Relaxed structures from a DFT study of the aqueous cleavage of the Si-O bond of Si(OH)3-OTi(OH)3 (a cluster model of a silicate of Ti) by H3PO4; 3 further explicit waters

They can include metastable forms and fragments. Learned potentials proposed many of the starting structures.

The reactants' complex (15 H, 14 O, 1 P, 1 Si and 1 Ti atoms, singlet), relaxed in B3LYP-D4 in a continuum of water:
32
pbc="F F F"
O -2.517 -1.606 -0.736
Ti -1.35 -2.285 0.444
O -1.878 -3.966 0.833
O -1.345 -1.191 1.964
O 0.325 -2.218 -0.237
Si 1.593 -1.57 -1.026
O 2.434 -0.638 0.036
O 2.48 -2.832 -1.568
O 1.155 -0.662 -2.306
O 1.088 4.01 -0.691
P 0.988 2.446 -0.393
O 2.515 2.002 -0.398
O 0.243 1.726 -1.489
O 0.41 2.33 1
O 1.239 -0.038 2.307
O -1.864 1.303 1.337
O -2.307 1.055 -1.193
H -2.491 -0.65 -1.008
H -1.285 -4.694 1.085
H -1.751 -1.488 2.796
H 2.032 -0.515 0.952
H 3.227 -2.663 -2.161
H 0.806 0.243 -2.091
H 1.369 4.232 -1.596
H 2.622 1.015 -0.286
H -0.928 1.755 1.234
H 1.006 0.861 1.986
H 0.382 -0.515 2.293
H -1.696 0.352 1.641
H -2.203 1.235 0.38
H -1.379 1.351 -1.415
H -2.919 1.615 -1.695

The products' complex (15 H, 14 O, 1 P, 1 Si and 1 Ti atoms, singlet), relaxed in B3LYP-D4 in a continuum of water:
32
pbc="F F F"
O -1.687 0.345 3.11
Ti -2.101 -0.634 1.678
O -3.704 -1.432 1.99
O -2.185 0.505 0.166
O -0.786 -1.814 1.309
Si 0.162 -1.271 -1.879
O 0.99 -1.383 -3.28
O -1.291 -0.605 -2.155
O 0.099 -2.71 -1.13
O 1.836 1.129 1.01
P 1.288 1.188 -0.372
O -0.086 1.934 -0.486
O 1.079 -0.258 -0.946
O 2.253 1.932 -1.339
O 2.112 1.192 -3.799
O 0.411 1.953 3.193
O 1.66 -1.353 2.198
H -0.902 0.974 3.159
H -3.974 -2.28 1.6
H -2.986 1.041 0.036
H 0.647 -1.906 -4.021
H -1.78 -0.247 -1.373
H -0.288 -2.646 -0.223
H 0.137 -1.68 1.692
H -0.904 1.441 -0.151
H 1.695 -1.239 3.16
H 2.177 1.689 -2.334
H 1.755 0.277 -3.785
H 1.474 1.706 -4.32
H 0.162 2.882 3.078
H 0.933 1.722 2.387
H 1.803 -0.452 1.825

An intermediate (15 H, 14 O, 1 P, 1 Si and 1 Ti atoms, singlet), relaxed in B3LYP-D4 in a continuum of water:
32
pbc="F F F"
O -2.284 1.61 -1.57
Ti -1.72 -0.04 -0.923
O -0.776 -0.971 -2.235
O -3.06 -1.03 -0.295
O -0.509 0.212 0.349
Si 0.756 0.701 1.31
O 0.692 0.588 2.969
O 2.143 1.247 0.528
O 0.091 2.338 1.368
O 0.12 -3.104 0.608
P 1.32 -2.25 0.377
O 1.463 -1.819 -1.138
O 2.687 -3.024 0.656
O 1.462 -1.026 1.284
O 1.715 2.58 -1.845
O -2.27 -2.533 1.727
O -0.514 3.373 -0.796
H -3.219 1.855 -1.668
H -1.211 -1.634 -2.796
H -2.883 -1.632 0.496
H 2.74 -3.899 0.236
H 2.81 0.558 0.388
H -0.28 2.966 0.175
H 1.024 -0.253 3.314
H 0.608 -1.537 -1.591
H 0.576 2.957 1.933
H 1.958 2.059 -1.039
H 1.6 1.922 -2.549
H -1.375 -2.762 1.364
H -2.72 -3.381 1.857
H -1.26 2.792 -1.152
H 0.315 3.135 -1.34

An intermediate (15 H, 14 O, 1 P, 1 Si and 1 Ti atoms, singlet), relaxed in B3LYP-D4 in a continuum of water:
32
pbc="F F F"
O 1.26 0.357 -2.353
Ti 1.4 1.329 -0.895
O -0.068 2.298 -0.51
O 2.744 2.525 -1.114
O 2.036 0.297 0.642
Si 1.155 -1.145 1.436
O 0.224 -2.461 2.074
O 1.085 -0.21 2.821
O 2.43 -2.135 1.06
O -1.818 -2.529 0.537
P -1.59 -1.024 0.15
O -0.04 -0.761 0.261
O -2.268 -0.162 1.259
O -2.113 -0.752 -1.216
O -0.862 1.774 2.11
O -0.55 -1.196 -3.371
O -2.345 1.903 -1.796
H 0.566 -0.239 -2.792
H -0.953 2.193 -0.979
H 3.47 2.384 -1.745
H 0.729 -3.246 2.329
H 0.682 -0.67 3.573
H 3.178 -1.724 0.604
H -1.121 -2.775 1.228
H 2.83 0.62 1.099
H -0.106 1.277 2.491
H -0.523 2.118 1.25
H -1.739 0.659 1.617
H -0.974 -0.813 -4.155
H -1.209 -1.099 -2.639
H -2.389 0.931 -1.625
H -3.121 2.277 -1.35
